Relaxed structures from a DFT study of the reaction PH3(g) → PH2* + H* (dissociative adsorption) at the two atoms of one dimer (bare Si and bare Si) on clean Si0.5Ge0.5(001)-2×1

They can include metastable forms and reference structures, such as a clean host or a free molecule. Learned potentials proposed many of the starting structures, and made any amorphous part.

A slab (Ge55H35PSi57), relaxed in r2SCAN+rVV10 with the first 64 atoms held:
148
Lattice="15.6879 0 0 0 15.6879 0 0 0 25" pbc="T T F"
H 1.961 0.828 6.032
H 5.883 0.79 6
H 9.805 0.828 6.032
H 13.727 0.79 6
H 1.961 3.094 6.032
H 5.883 3.132 6
H 9.805 3.094 6.032
H 13.727 3.132 6
H 1.961 4.75 6.032
H 5.883 4.75 6.032
H 9.805 4.712 6
H 13.727 4.712 6
H 1.961 7.016 6.032
H 5.883 7.016 6.032
H 9.805 7.054 6
H 13.727 7.054 6
H 1.961 8.634 6
H 5.883 8.634 6
H 9.805 8.634 6
H 13.727 8.672 6.032
H 13.727 10.938 6.032
H 1.961 10.976 6
H 5.883 10.976 6
H 9.805 10.976 6
H 1.961 12.594 6.032
H 5.883 12.594 6.032
H 9.805 12.556 6
H 13.727 12.594 6.032
H 1.961 14.86 6.032
H 5.883 14.86 6.032
H 9.805 14.898 6
H 13.727 14.86 6.032
Si 1.961 1.961 7
Ge 5.883 1.961 7
Si 9.805 1.961 7
Ge 13.727 1.961 7
Si 1.961 5.883 7
Si 5.883 5.883 7
Ge 9.805 5.883 7
Ge 13.727 5.883 7
Ge 1.961 9.805 7
Ge 5.883 9.805 7
Ge 9.805 9.805 7
Si 13.727 9.805 7
Si 1.961 13.727 7
Si 5.883 13.727 7
Ge 9.805 13.727 7
Si 13.727 13.727 7
Si 0 1.961 8.387
Ge 3.922 1.961 8.387
Si 7.844 1.961 8.387
Ge 11.766 1.961 8.387
Ge 0 5.883 8.387
Si 3.922 5.883 8.387
Ge 7.844 5.883 8.387
Ge 11.766 5.883 8.387
Ge 0 9.805 8.387
Si 3.922 9.805 8.387
Si 7.844 9.805 8.387
Si 11.766 9.805 8.387
Ge 0 13.727 8.387
Ge 3.922 13.727 8.387
Si 7.844 13.727 8.387
Si 11.766 13.727 8.387
Si 7.822 0 9.73
Si 3.975 3.945 9.729
Si 7.861 11.762 9.718
Si 11.797 11.766 9.72
Ge 3.908 -0.001 9.818
Si 15.627 0.03 9.757
Ge 7.833 3.893 9.779
Si 11.84 3.923 9.773
Ge 15.643 3.892 9.789
Ge 3.901 7.846 9.763
Si 15.655 7.844 9.767
Ge 7.812 7.872 9.783
Ge 11.779 7.877 9.785
Ge 3.959 11.739 9.775
Si 15.682 11.767 9.763
Ge 11.78 15.655 9.808
Si 1.954 11.743 11.037
Si 9.828 11.759 11.007
Si 1.879 0.028 11.065
Ge 2.022 3.885 11.057
Ge 9.866 3.882 11.085
Si 1.9 7.875 11.06
Si 9.788 7.887 11.078
Si 9.746 15.658 11.072
Si 13.74 0.006 11.235
Ge 5.867 3.919 11.245
Si 13.717 3.906 11.242
Ge 5.956 11.763 11.222
Ge 13.743 11.776 11.208
Ge 5.905 15.681 11.245
Ge 5.85 7.858 11.265
Ge 13.75 7.869 11.254
Si 1.963 1.932 12.421
Si 9.794 1.901 12.416
Ge 1.956 5.9 12.42
Ge 9.861 5.914 12.407
Si 1.946 9.824 12.368
Si 9.84 9.837 12.356
Ge 1.946 13.72 12.384
Si 9.793 13.687 12.357
Si 13.717 1.96 12.605
Si 13.77 13.753 12.624
Ge 5.84 1.956 12.729
Ge 5.87 5.887 12.722
Ge 13.75 5.86 12.704
Ge 5.87 9.822 12.729
Si 13.751 9.833 12.667
Ge 5.913 13.712 12.725
Ge 0.054 1.909 13.932
Ge 11.694 2.095 13.945
Si 0.108 9.75 13.887
Si 8.009 9.816 13.892
Si 3.745 9.908 13.929
Ge 11.672 9.864 13.915
Ge 11.696 13.6 13.877
Ge 7.96 1.809 14.005
Si 3.759 2.036 13.969
Ge 11.673 5.842 14.038
Si 0.106 6.014 13.996
Ge 7.97 5.973 14.003
Si 3.813 13.572 13.961
Si 0.06 13.831 13.954
Si 8.011 13.813 13.958
Ge 3.819 5.766 14.093
Si 0.961 3.967 14.72
Si 2.881 7.864 14.686
Si 0.953 11.799 14.653
Si 8.937 11.808 14.686
Ge 10.783 15.676 14.741
Ge 8.937 3.894 14.841
Ge 2.93 15.634 14.757
Si 8.688 7.949 15.181
Si 11.086 7.889 15.15
Si 0.646 7.914 15.334
Si 11.235 3.928 15.479
Ge 3.244 11.742 15.507
Ge 11.217 11.756 15.524
Si 8.487 15.609 15.46
Ge 0.531 15.676 15.544
Ge 3.24 3.833 15.597
H 11.568 7.96 16.563
H 6.587 8.261 16.964
P 7.906 7.851 17.307
H 8.32 9.17 17.641
